Relaxed structures from a DFT study of Al in place of Hf at the 180° domain wall on (010) in polar orthorhombic (Pca21) Hf0.5Zr0.5O2

They can include metastable forms and reference structures, such as a clean host or a free molecule. Learned potentials proposed many of the starting structures, and made any amorphous part.

The defect with the wall at one place (AlHf27O112Zr28, charge -1), relaxed in r2SCAN+rVV10:
168
Lattice="5.0325 5.3034 0 -5.0325 5.3034 0 0.0008 0.0001 35.5588" pbc="T T T"
O -1.26 1.383 0.212
O -3.792 6.563 0.217
O 1.24 6.563 0.218
O -1.26 6.686 0.213
Hf 0.022 2.825 1.158
Zr -2.497 5.123 1.164
Zr 2.537 5.123 1.164
Hf 0.022 8.129 1.158
O 1.879 3.309 2.144
O 1.878 8.613 2.144
O -0.627 4.589 2.172
O -0.627 9.893 2.172
O -0.614 1.942 2.901
O -3.141 5.961 2.927
O 1.891 5.961 2.927
O -0.614 7.246 2.901
Hf 0.044 0.172 3.886
Hf 0.044 5.476 3.886
Zr -2.471 7.782 3.881
Zr 2.561 7.782 3.881
O -1.212 3.88 4.882
O -3.743 4.074 4.881
O 1.29 4.074 4.881
O -1.212 9.183 4.882
O 1.293 1.423 5.274
O -1.208 6.531 5.272
O 3.825 6.531 5.272
O 1.293 6.727 5.274
Hf 0.039 2.826 6.257
Zr -2.477 5.136 6.264
Zr 2.555 5.136 6.264
Hf 0.039 8.13 6.257
O 1.879 3.318 7.229
O 1.879 8.622 7.229
O -0.624 4.598 7.253
O -0.624 9.901 7.253
O -0.641 1.949 7.982
O -3.166 5.968 8.011
O 1.867 5.968 8.011
O -0.641 7.252 7.982
Hf 0.003 0.187 8.984
Hf 0.003 5.491 8.985
Zr -2.515 7.786 8.981
Zr 2.518 7.786 8.981
O 1.219 3.928 9.937
O -1.282 4.049 9.939
O 3.751 4.049 9.939
O 1.219 9.232 9.937
O 1.248 1.394 10.363
O -1.252 6.584 10.368
O 3.781 6.584 10.368
O 1.248 6.698 10.363
Hf -0.034 2.843 11.332
Zr -2.548 5.138 11.34
Zr 2.485 5.138 11.34
Hf -0.033 8.147 11.333
O -1.893 3.324 12.295
O 3.139 3.324 12.296
O 0.612 4.608 12.323
O 0.613 9.911 12.325
O 0.603 1.952 13.047
O 0.603 7.256 13.047
O -1.901 5.984 13.072
O 3.129 5.983 13.073
Hf -0.067 0.185 14.062
Hf -0.066 5.489 14.059
Zr -2.585 7.804 14.057
Zr 2.449 7.805 14.057
O 1.174 3.886 15.04
O -1.328 4.102 15.038
O 3.705 4.101 15.042
O 1.174 9.19 15.043
O -1.311 1.451 15.416
O -3.842 6.537 15.416
O 1.189 6.541 15.416
O -1.311 6.754 15.417
Hf -0.068 2.841 16.441
Zr -2.579 5.157 16.446
Zr 2.443 5.157 16.448
Hf -0.067 8.14 16.438
O -1.88 3.351 17.412
O 3.159 3.356 17.414
O 0.62 4.602 17.434
O 0.638 9.891 17.447
O 0.643 1.935 18.103
O -1.868 6.015 18.132
O 3.164 6.02 18.13
O 0.634 7.245 18.116
Hf -0.071 0.192 19.147
Hf -0.075 5.49 19.174
Zr -2.57 7.812 19.16
Zr 2.435 7.823 19.16
O 1.162 3.877 20.119
O -1.355 4.126 20.138
O 3.7 4.129 20.134
O 1.15 9.182 20.188
O -1.307 1.468 20.483
O -3.841 6.529 20.49
O 1.199 6.528 20.505
O -1.299 6.776 20.5
Hf -0.062 2.827 21.519
Zr 2.462 5.161 21.538
Zr -2.639 5.148 21.582
Hf -0.072 8.162 21.588
O -1.855 3.348 22.488
O 3.129 3.312 22.468
O 0.676 4.555 22.532
O 0.624 9.901 22.675
O 0.624 1.885 23.173
O -1.775 5.989 23.188
O 3.239 5.972 23.204
O 0.698 7.205 23.192
Al -0.171 0.306 24.105
Hf -0.007 5.454 24.218
Zr -2.584 7.72 24.177
Zr 2.51 7.773 24.212
O 1.309 3.8 25.23
O -1.206 4.097 25.21
O 3.948 4.189 25.154
O -3.863 6.344 25.424
O 1.401 8.964 25.4
O -1.266 1.458 25.555
O 1.228 6.416 25.573
O -1.302 6.75 25.57
Zr -2.578 5.118 26.532
Zr 2.6 5.119 26.515
Hf -0.002 8.095 26.55
Hf 0.002 2.795 26.561
O -1.734 3.338 27.613
O 0.749 4.534 27.605
O -1.793 8.641 27.55
O 0.716 9.833 27.649
O 0.744 1.872 28.227
O -1.799 5.974 28.282
O 3.25 5.983 28.28
O 0.708 7.204 28.271
Hf -0.003 5.439 29.234
Zr -2.511 7.769 29.244
Hf -0.005 0.15 29.277
Zr 2.507 7.777 29.251
O 1.252 3.839 30.294
O -1.249 4.076 30.304
O 3.78 4.068 30.286
O 1.254 9.152 30.31
O -1.275 1.422 30.669
O -3.803 6.51 30.662
O 1.224 6.493 30.665
O -1.277 6.726 30.668
Hf -0.016 2.812 31.64
Zr -2.529 5.125 31.645
Zr 2.495 5.121 31.641
Hf -0.016 8.104 31.639
O -1.852 3.309 32.644
O -1.853 8.609 32.638
O 0.652 4.576 32.666
O 0.646 9.883 32.663
O 0.651 1.932 33.386
O -1.856 5.954 33.417
O 3.172 5.953 33.413
O 0.651 7.235 33.387
Hf -0.004 0.169 34.364
Hf -0.003 5.473 34.368
Zr -2.518 7.771 34.359
Zr 2.515 7.77 34.36
O -1.229 3.919 35.348
O -3.761 4.026 35.349
O 1.272 4.026 35.35
O -1.23 9.222 35.346

The defect with the wall at one place (AlHf27O112Zr28, charge -1), relaxed in r2SCAN+rVV10:
168
Lattice="5.0325 5.3034 0 -5.0325 5.3034 0 0.0008 0.0001 35.5588" pbc="T T T"
O -1.186 1.393 0.213
O -3.718 6.583 0.218
O 1.314 6.583 0.218
O -1.186 6.696 0.213
Hf 0.096 2.841 1.183
Zr -2.423 5.136 1.191
Zr 2.61 5.136 1.191
Hf 0.096 8.145 1.183
O -3.077 3.323 2.146
O 1.956 3.322 2.145
O -0.55 4.606 2.173
O -0.55 9.909 2.175
O -0.541 1.95 2.897
O -3.067 5.982 2.923
O 1.964 5.982 2.922
O -0.541 7.254 2.897
Hf 0.13 0.183 3.912
Hf 0.129 5.487 3.909
Zr -2.386 7.803 3.907
Zr 2.647 7.802 3.907
O -1.112 3.885 4.889
O -3.643 4.1 4.892
O 1.39 4.1 4.888
O -1.111 9.188 4.893
O -1.128 1.232 5.266
O 1.373 1.449 5.267
O -1.127 6.539 5.266
O 1.373 6.752 5.267
Hf 0.131 2.84 6.291
Zr -2.381 5.155 6.298
Zr 2.642 5.155 6.296
Hf 0.13 8.139 6.288
O 1.943 3.349 7.263
O -3.096 3.355 7.264
O -0.557 4.601 7.284
O -0.575 9.89 7.298
O -0.58 1.933 7.953
O -3.101 6.018 7.98
O 1.931 6.014 7.982
O -0.571 7.244 7.966
Hf 0.134 0.191 8.997
Hf 0.137 5.488 9.024
Zr -2.372 7.822 9.01
Zr 2.633 7.811 9.009
O -1.099 3.876 9.969
O -3.637 4.127 9.984
O 1.418 4.124 9.988
O -1.088 9.181 10.038
O -1.128 1.225 10.341
O 1.37 1.467 10.333
O -1.136 6.527 10.354
O 1.362 6.774 10.351
Hf 0.125 2.827 11.369
Zr 2.701 5.147 11.431
Zr -2.399 5.16 11.388
Hf 0.136 8.161 11.438
O -3.064 3.31 12.317
O 1.919 3.347 12.338
O -0.612 4.555 12.381
O -0.56 9.901 12.525
O -0.559 1.886 13.024
O 1.838 5.987 13.038
O -0.633 7.204 13.042
O -3.173 5.97 13.055
Al 0.236 0.306 13.955
Zr 2.647 7.719 14.027
Hf 0.069 5.454 14.068
Zr -2.447 7.773 14.062
O -3.884 4.188 15.004
O -1.245 3.8 15.079
O 1.27 4.096 15.06
O 3.926 6.344 15.275
O -1.338 8.963 15.251
O 1.329 1.457 15.405
O -1.165 6.416 15.424
O 1.365 6.748 15.419
Hf 0.061 2.794 16.41
Zr -2.537 5.119 16.365
Zr 2.641 5.118 16.381
Hf 0.066 8.095 16.399
O 1.858 8.64 17.399
O 1.797 3.338 17.463
O -0.685 4.534 17.454
O -0.651 9.832 17.498
O -0.68 1.872 18.077
O -3.186 5.983 18.129
O 1.863 5.973 18.132
O -0.643 7.204 18.122
Hf 0.068 0.15 19.127
Hf 0.067 5.438 19.083
Zr -2.444 7.777 19.1
Zr 2.575 7.768 19.094
O -1.188 3.838 20.143
O -3.716 4.068 20.135
O 1.312 4.075 20.154
O -1.19 9.152 20.159
O 1.34 1.422 20.518
O -1.16 6.492 20.514
O 3.867 6.509 20.512
O 1.341 6.725 20.518
Hf 0.08 2.811 21.489
Zr -2.431 5.12 21.491
Zr 2.593 5.124 21.495
Hf 0.08 8.104 21.489
O -3.115 3.305 22.488
O 1.916 3.309 22.494
O -0.587 4.576 22.516
O -0.582 9.882 22.513
O -0.587 1.931 23.236
O -0.587 7.234 23.236
O -3.108 5.952 23.263
O 1.92 5.953 23.266
Hf 0.068 0.169 24.214
Hf 0.067 5.472 24.218
Zr -2.451 7.769 24.21
Zr 2.582 7.77 24.209
O 1.293 3.918 25.197
O -1.208 4.026 25.199
O 1.294 9.221 25.196
O -1.208 9.329 25.198
O -1.177 1.259 25.625
O -1.177 6.562 25.627
O -3.709 6.685 25.62
O 1.323 6.686 25.621
Hf 0.041 2.824 26.567
Zr -2.474 5.122 26.573
Zr 2.559 5.122 26.572
Hf 0.041 8.128 26.567
O -1.816 3.308 27.552
O -4.342 4.589 27.58
O 0.69 4.588 27.581
O -1.815 8.612 27.552
O 0.677 1.942 28.309
O -1.828 5.96 28.335
O 3.205 5.96 28.335
O 0.677 7.245 28.31
Hf 0.019 0.172 29.295
Hf 0.019 5.475 29.295
Zr -2.498 7.781 29.29
Zr 2.535 7.781 29.29
O 1.275 3.879 30.291
O -1.227 4.073 30.29
O 3.806 4.073 30.29
O 1.275 9.182 30.291
O -1.23 1.422 30.683
O -3.762 6.53 30.681
O 1.271 6.53 30.681
O -1.23 6.726 30.683
Hf 0.024 2.825 31.666
Zr -2.492 5.135 31.673
Zr 2.54 5.135 31.673
Hf 0.024 8.129 31.666
O -1.816 3.317 32.638
O -1.816 8.621 32.638
O -4.345 4.597 32.662
O 0.688 4.597 32.662
O 0.704 1.948 33.391
O -1.804 5.967 33.42
O 3.229 5.967 33.42
O 0.704 7.251 33.391
Hf 0.06 0.186 34.393
Hf 0.06 5.49 34.394
Zr -2.454 7.785 34.39
Zr 2.578 7.785 34.39
O -1.156 3.927 35.346
O -3.687 4.048 35.348
O 1.345 4.048 35.348
O -1.156 9.231 35.346

The defect with the wall at one place (AlHf27O112Zr28, charge -1), relaxed in r2SCAN+rVV10:
168
Lattice="5.0325 5.3034 0 -5.0325 5.3034 0 0.0008 0.0001 35.5588" pbc="T T T"
O -1.269 1.387 0.215
O -3.801 6.572 0.22
O 1.231 6.572 0.22
O -1.269 6.69 0.215
Hf 0.011 2.832 1.173
Zr -2.507 5.129 1.18
Zr 2.525 5.128 1.18
Hf 0.011 8.136 1.173
O 1.869 3.314 2.145
O 1.869 8.617 2.145
O -0.637 4.598 2.173
O -0.637 9.901 2.173
O -0.629 1.947 2.903
O -3.156 5.969 2.929
O 1.876 5.969 2.929
O -0.629 7.251 2.903
Hf 0.03 0.178 3.901
Hf 0.03 5.481 3.901
Zr -2.486 7.789 3.897
Zr 2.547 7.789 3.897
O -1.221 3.886 4.883
O -3.752 4.081 4.883
O 1.281 4.081 4.882
O -1.221 9.189 4.883
O 1.275 1.429 5.276
O -1.226 6.538 5.274
O 3.807 6.538 5.274
O 1.275 6.733 5.276
Hf 0.026 2.833 6.271
Zr -2.49 5.142 6.28
Zr 2.542 5.141 6.28
Hf 0.026 8.137 6.271
O 1.867 3.323 7.23
O 1.867 8.627 7.231
O -0.636 4.607 7.254
O -0.637 9.91 7.256
O -0.658 1.954 7.983
O -3.183 5.976 8.013
O 1.849 5.976 8.013
O -0.658 7.257 7.983
Hf -0.013 0.194 9
Hf -0.013 5.497 8.998
Zr -2.531 7.793 8.997
Zr 2.502 7.794 8.997
O 1.202 3.933 9.938
O -1.3 4.059 9.94
O 3.733 4.058 9.944
O 1.201 9.237 9.941
O 1.231 1.398 10.365
O -1.268 6.595 10.369
O 3.763 6.593 10.369
O 1.23 6.703 10.365
Hf -0.048 8.151 11.348
Hf -0.048 2.852 11.351
Zr -2.558 5.144 11.355
Zr 2.466 5.145 11.356
O -1.908 3.329 12.299
O 3.13 3.335 12.301
O 0.594 4.622 12.323
O 0.61 9.911 12.335
O 0.602 1.955 13.044
O -1.907 5.995 13.071
O 3.125 5.999 13.07
O 0.594 7.265 13.057
Hf -0.077 0.196 14.062
Hf -0.081 5.494 14.089
Zr -2.576 7.806 14.074
Zr 2.43 7.816 14.075
O 1.162 3.886 15.025
O -1.355 4.114 15.043
O 3.699 4.118 15.041
O 1.15 9.191 15.093
O -1.31 1.46 15.402
O -3.844 6.535 15.409
O 1.196 6.535 15.424
O -1.303 6.767 15.42
Hf -0.062 2.828 16.428
Zr 2.462 5.159 16.448
Zr -2.638 5.146 16.491
Hf -0.073 8.163 16.497
O -1.859 3.346 17.395
O 3.125 3.309 17.377
O 0.671 4.556 17.439
O 0.62 9.904 17.583
O 0.616 1.888 18.087
O -1.781 5.984 18.102
O 3.231 5.968 18.117
O 0.691 7.208 18.107
Al -0.173 0.309 19.016
Hf -0.007 5.454 19.128
Zr -2.586 7.717 19.088
Zr 2.508 7.772 19.122
O 1.31 3.799 20.14
O -1.206 4.096 20.122
O 3.95 4.189 20.066
O -3.863 6.342 20.335
O 1.403 8.962 20.313
O -1.265 1.458 20.465
O 1.228 6.414 20.484
O -1.302 6.749 20.48
Zr -2.576 5.118 21.443
Zr 2.602 5.118 21.425
Hf 0.003 2.792 21.471
Hf -0.001 8.092 21.461
O -1.727 3.34 22.528
O 0.756 4.529 22.519
O -1.787 8.641 22.464
O 0.722 9.827 22.564
O 0.749 1.867 23.134
O -1.794 5.974 23.19
O 3.254 5.984 23.187
O 0.711 7.2 23.18
Hf -0.003 5.435 24.143
Hf -0.005 0.147 24.187
Zr -2.511 7.769 24.154
Zr 2.506 7.777 24.16
O 1.254 3.83 25.212
O -1.246 4.081 25.224
O 3.782 4.074 25.205
O 1.256 9.143 25.23
O -1.276 1.43 25.575
O -3.804 6.499 25.568
O 1.224 6.481 25.571
O -1.277 6.734 25.575
Hf -0.011 2.804 26.555
Zr -2.525 5.128 26.56
Zr 2.5 5.124 26.557
Hf -0.011 8.097 26.554
O -1.814 3.327 27.585
O 0.691 4.553 27.608
O -1.815 8.626 27.578
O 0.687 9.858 27.606
O 0.677 1.908 28.275
O -1.829 5.973 28.304
O 3.2 5.972 28.3
O 0.677 7.211 28.276
Hf -0.024 0.155 29.274
Hf -0.023 5.458 29.279
Zr -2.541 7.779 29.269
Zr 2.492 7.779 29.27
O 1.228 3.859 30.299
O -1.274 4.075 30.298
O 3.758 4.075 30.296
O 1.228 9.162 30.299
O -1.288 1.422 30.674
O -3.82 6.513 30.673
O 1.212 6.512 30.675
O -1.288 6.726 30.675
Hf -0.034 2.815 31.654
Zr -2.551 5.128 31.66
Zr 2.483 5.128 31.66
Hf -0.034 8.118 31.654
O -1.874 3.31 32.642
O -1.874 8.614 32.641
O 0.629 4.586 32.666
O 0.629 9.89 32.666
O 0.636 1.938 33.391
O -1.873 5.959 33.42
O 3.16 5.96 33.419
O 0.636 7.241 33.391
Hf -0.016 0.176 34.382
Hf -0.016 5.48 34.381
Zr -2.53 7.777 34.377
Zr 2.502 7.777 34.377
O -1.239 3.923 35.349
O -1.239 9.226 35.348
O -3.77 4.036 35.351
O 1.262 4.035 35.351

The defect with the wall at one place (AlHf27O112Zr28, charge -1), relaxed in r2SCAN+rVV10:
168
Lattice="5.0325 5.3034 0 -5.0325 5.3034 0 0.0008 0.0001 35.5588" pbc="T T T"
O -1.265 1.386 0.215
O -3.797 6.572 0.22
O 1.235 6.572 0.22
O -1.265 6.689 0.215
Hf 0.015 2.831 1.173
Zr -2.503 5.128 1.18
Zr 2.53 5.128 1.18
Hf 0.015 8.134 1.173
O 1.871 3.315 2.148
O 1.871 8.618 2.148
O -0.635 4.595 2.177
O -0.635 9.898 2.176
O -0.624 1.945 2.901
O -3.151 5.969 2.927
O 1.881 5.969 2.927
O -0.624 7.248 2.901
Hf 0.039 0.175 3.901
Hf 0.039 5.479 3.901
Zr -2.476 7.79 3.896
Zr 2.556 7.79 3.896
O -1.211 3.878 4.893
O -3.742 4.087 4.892
O 1.29 4.087 4.892
O -1.211 9.181 4.892
O 1.284 1.437 5.272
O -1.217 6.528 5.27
O 3.816 6.528 5.27
O 1.284 6.741 5.272
Hf 0.032 2.827 6.276
Zr -2.484 5.145 6.285
Zr 2.549 5.145 6.285
Hf 0.032 8.131 6.277
O 1.845 3.339 7.259
O -0.66 4.585 7.286
O 1.845 8.643 7.26
O -0.66 9.89 7.285
O -0.67 1.931 7.965
O -3.196 5.995 7.992
O 1.835 5.996 7.991
O -0.67 7.235 7.964
Hf 0.021 0.179 9.002
Hf 0.021 5.483 9
Zr -2.495 7.803 8.997
Zr 2.54 7.802 8.998
O -1.22 3.882 9.981
O -3.75 4.098 9.982
O 1.281 4.1 9.977
O -1.221 9.186 9.976
O 1.266 1.443 10.358
O -1.235 6.54 10.356
O 3.796 6.538 10.356
O 1.266 6.748 10.36
Hf 0.026 2.842 11.38
Zr -2.49 5.15 11.386
Zr 2.535 5.151 11.389
Hf 0.021 8.144 11.374
O 1.867 3.327 12.322
O -0.643 4.617 12.35
O 1.848 8.641 12.339
O -0.647 9.918 12.345
O -0.68 1.957 13.068
O -3.199 5.988 13.1
O 1.835 5.99 13.106
O -0.671 7.261 13.073
Hf -0.024 0.204 14.089
Hf -0.028 5.507 14.114
Zr -2.527 7.799 14.106
Zr 2.483 7.806 14.11
O 1.19 3.934 15.016
O -1.32 4.068 15.028
O 3.729 4.073 15.032
O 1.179 9.251 15.077
O 1.219 1.396 15.449
O 3.755 6.603 15.446
O -1.281 6.599 15.466
O 1.221 6.71 15.47
Hf -0.05 2.84 16.431
Zr 2.477 5.147 16.444
Zr -2.601 5.148 16.472
Hf -0.048 8.191 16.505
O -1.9 3.325 17.363
O 3.098 3.285 17.352
O 0.638 4.58 17.416
O 0.586 9.929 17.557
O 0.558 1.913 18.126
O 3.175 5.946 18.146
O -1.825 5.958 18.137
O 0.642 7.234 18.146
Al -0.2 0.318 19.019
Hf -0.013 5.461 19.135
Zr -2.594 7.71 19.093
Zr 2.501 7.772 19.126
O 1.305 3.81 20.133
O -1.21 4.089 20.116
O 3.943 4.182 20.062
O 1.398 8.971 20.308
O -3.865 6.355 20.351
O -1.268 1.452 20.465
O 1.225 6.423 20.495
O -1.304 6.745 20.487
Zr -2.579 5.118 21.442
Zr 2.598 5.118 21.426
Hf 0.002 2.794 21.468
Hf -0.003 8.096 21.459
O -1.735 3.337 22.522
O 0.747 4.532 22.515
O -1.797 8.639 22.459
O 0.713 9.831 22.56
O 0.74 1.874 23.14
O -1.803 5.971 23.194
O 3.247 5.981 23.189
O 0.703 7.205 23.183
Hf -0.006 5.438 24.144
Hf -0.007 0.15 24.187
Zr -2.514 7.769 24.154
Zr 2.504 7.777 24.16
O 1.253 3.833 25.211
O -1.248 4.081 25.222
O 3.781 4.074 25.204
O 1.255 9.146 25.228
O -1.276 1.431 25.575
O -3.804 6.5 25.57
O 1.223 6.483 25.571
O -1.278 6.734 25.575
Hf -0.011 2.805 26.554
Zr -2.525 5.129 26.56
Zr 2.5 5.125 26.556
Hf -0.012 8.098 26.553
O -1.814 3.328 27.584
O 0.691 4.554 27.607
O -1.815 8.627 27.577
O 0.687 9.859 27.605
O 0.677 1.91 28.275
O -1.829 5.973 28.304
O 3.2 5.972 28.3
O 0.677 7.212 28.275
Hf -0.023 0.155 29.274
Hf -0.022 5.459 29.278
Zr -2.54 7.78 29.268
Zr 2.493 7.779 29.27
O 1.23 3.86 30.299
O -1.272 4.076 30.298
O 3.76 4.075 30.296
O 1.23 9.163 30.298
O -1.287 1.423 30.674
O -3.818 6.513 30.673
O 1.214 6.512 30.674
O -1.286 6.726 30.675
Hf -0.032 2.815 31.654
Zr -2.549 5.129 31.66
Zr 2.485 5.128 31.66
Hf -0.032 8.118 31.654
O -1.871 3.31 32.642
O -1.871 8.614 32.641
O 0.632 4.585 32.667
O 0.632 9.889 32.666
O 0.639 1.938 33.391
O -1.869 5.959 33.419
O 3.163 5.959 33.419
O 0.639 7.241 33.391
Hf -0.012 0.176 34.382
Hf -0.012 5.479 34.381
Zr -2.527 7.776 34.376
Zr 2.506 7.777 34.376
O -1.235 3.922 35.349
O -1.235 9.225 35.349
O -3.766 4.035 35.352
O 1.267 4.035 35.352

The defect with the wall at one place (AlHf27O112Zr28, charge -1), relaxed in r2SCAN+rVV10:
168
Lattice="5.0325 5.3034 0 -5.0325 5.3034 0 0.0008 0.0001 35.5588" pbc="T T T"
O -1.215 1.388 0.211
O -3.747 6.572 0.214
O 1.285 6.572 0.214
O -1.216 6.691 0.211
Hf 0.071 2.831 1.168
Zr -2.447 5.126 1.172
Zr 2.585 5.126 1.172
Hf 0.071 8.134 1.168
O -3.1 3.311 2.143
O 1.933 3.311 2.143
O -0.575 4.591 2.173
O -0.575 9.895 2.173
O -0.555 1.937 2.896
O -3.083 5.966 2.92
O 1.949 5.966 2.92
O -0.555 7.24 2.896
Hf 0.116 0.166 3.896
Hf 0.116 5.47 3.896
Zr -2.399 7.784 3.889
Zr 2.633 7.784 3.889
O -1.127 3.866 4.889
O -3.659 4.079 4.888
O 1.374 4.079 4.888
O -1.127 9.169 4.89
O -1.134 1.213 5.265
O -1.134 6.517 5.265
O -3.664 6.731 5.266
O 1.368 6.731 5.266
Hf 0.122 2.814 6.274
Zr -2.394 5.131 6.279
Zr 2.639 5.131 6.28
Hf 0.122 8.118 6.274
O -3.095 3.325 7.259
O 1.937 3.325 7.259
O -0.569 4.569 7.285
O -0.569 9.872 7.287
O -0.568 1.911 7.959
O -3.095 5.982 7.985
O 1.937 5.981 7.985
O -0.568 7.214 7.959
Hf 0.136 0.156 8.998
Hf 0.135 5.459 8.997
Zr -2.38 7.786 8.991
Zr 2.652 7.786 8.992
O -1.099 3.852 9.985
O -3.631 4.085 9.985
O 1.402 4.084 9.984
O -1.099 9.155 9.988
O -1.117 1.203 10.35
O -1.116 6.508 10.35
O -3.648 6.734 10.35
O 1.385 6.732 10.351
Hf 0.145 2.812 11.382
Zr -2.368 5.129 11.389
Zr 2.661 5.127 11.385
Hf 0.145 8.11 11.382
O -3.072 3.319 12.347
O 1.957 3.32 12.356
O -0.545 4.57 12.378
O -0.553 9.865 12.384
O -0.563 1.9 13.046
O -3.088 5.987 13.074
O 1.95 5.979 13.076
O -0.554 7.211 13.056
Hf 0.145 0.159 14.095
Hf 0.158 5.449 14.114
Zr -2.364 7.789 14.106
Zr 2.656 7.777 14.096
O -3.616 4.076 15.044
O -1.076 3.837 15.063
O 1.429 4.081 15.084
O -1.077 9.158 15.105
O -1.109 1.205 15.45
O -1.11 6.502 15.442
O -3.645 6.724 15.439
O 1.392 6.719 15.45
Zr -2.362 5.108 16.449
Hf 0.139 2.782 16.502
Zr 2.705 5.125 16.517
Hf 0.167 8.131 16.501
O -2.994 3.266 17.367
O 1.99 3.299 17.402
O -0.525 4.55 17.437
O -0.441 9.898 17.5
O -0.505 1.828 18.208
O -3.069 5.935 18.151
O 1.901 5.949 18.186
O -0.589 7.222 18.151
Al -4.702 5.496 18.945
Hf 0.03 5.493 19.169
Zr 2.605 7.726 19.177
Zr -2.474 7.796 19.179
O 1.242 9.254 20.008
O 1.248 3.912 20.101
O 3.775 4.049 20.111
O -1.249 4.06 20.102
O 1.198 1.315 20.417
O -1.254 6.595 20.547
O 1.241 6.694 20.509
O 3.725 6.677 20.658
Zr -2.558 5.14 21.443
Hf -0.006 8.197 21.416
Hf -0.019 2.807 21.45
Zr 2.547 5.145 21.452
O -1.868 3.358 22.468
O 0.656 4.595 22.479
O -1.839 8.641 22.467
O 0.651 9.904 22.476
O 0.644 1.942 23.189
O -1.887 5.977 23.226
O 0.627 7.267 23.195
O 3.155 5.965 23.264
Hf -0.036 5.492 24.146
Hf -0.036 0.183 24.186
Zr -2.543 7.795 24.167
Zr 2.473 7.789 24.16
O 1.236 3.88 25.2
O -1.265 4.092 25.201
O 3.768 4.088 25.209
O 1.232 9.191 25.2
O -1.287 1.444 25.587
O -3.822 6.53 25.578
O 1.207 6.529 25.577
O -1.293 6.751 25.58
Hf -0.02 2.83 26.547
Zr -2.534 5.149 26.549
Hf -0.02 8.128 26.55
Zr 2.49 5.151 26.55
O -1.827 3.346 27.569
O 0.679 4.578 27.596
O -1.826 8.649 27.571
O 0.681 9.881 27.595
O 0.67 1.936 28.274
O -1.832 5.987 28.3
O 3.196 5.986 28.302
O 0.672 7.238 28.276
Hf -0.016 0.176 29.27
Hf -0.015 5.48 29.274
Zr -2.532 7.794 29.264
Zr 2.502 7.794 29.265
O 1.245 3.877 30.292
O -1.256 4.087 30.291
O 3.776 4.087 30.291
O 1.245 9.18 30.292
O -1.271 1.437 30.67
O -3.803 6.526 30.668
O 1.23 6.527 30.67
O -1.271 6.74 30.67
Hf -0.009 8.129 31.65
Hf -0.009 2.825 31.65
Zr -2.527 5.141 31.655
Zr 2.506 5.141 31.655
O -1.842 3.321 32.636
O -1.842 8.625 32.637
O 0.663 4.593 32.662
O 0.663 9.896 32.662
O 0.676 1.945 33.385
O -1.831 5.965 33.414
O 3.202 5.965 33.414
O 0.675 7.249 33.385
Hf 0.031 0.182 34.379
Hf 0.031 5.485 34.378
Zr -2.483 7.78 34.372
Zr 2.55 7.78 34.372
O -1.185 3.923 35.343
O -3.717 4.038 35.347
O 1.315 4.038 35.347
O -1.185 9.226 35.343
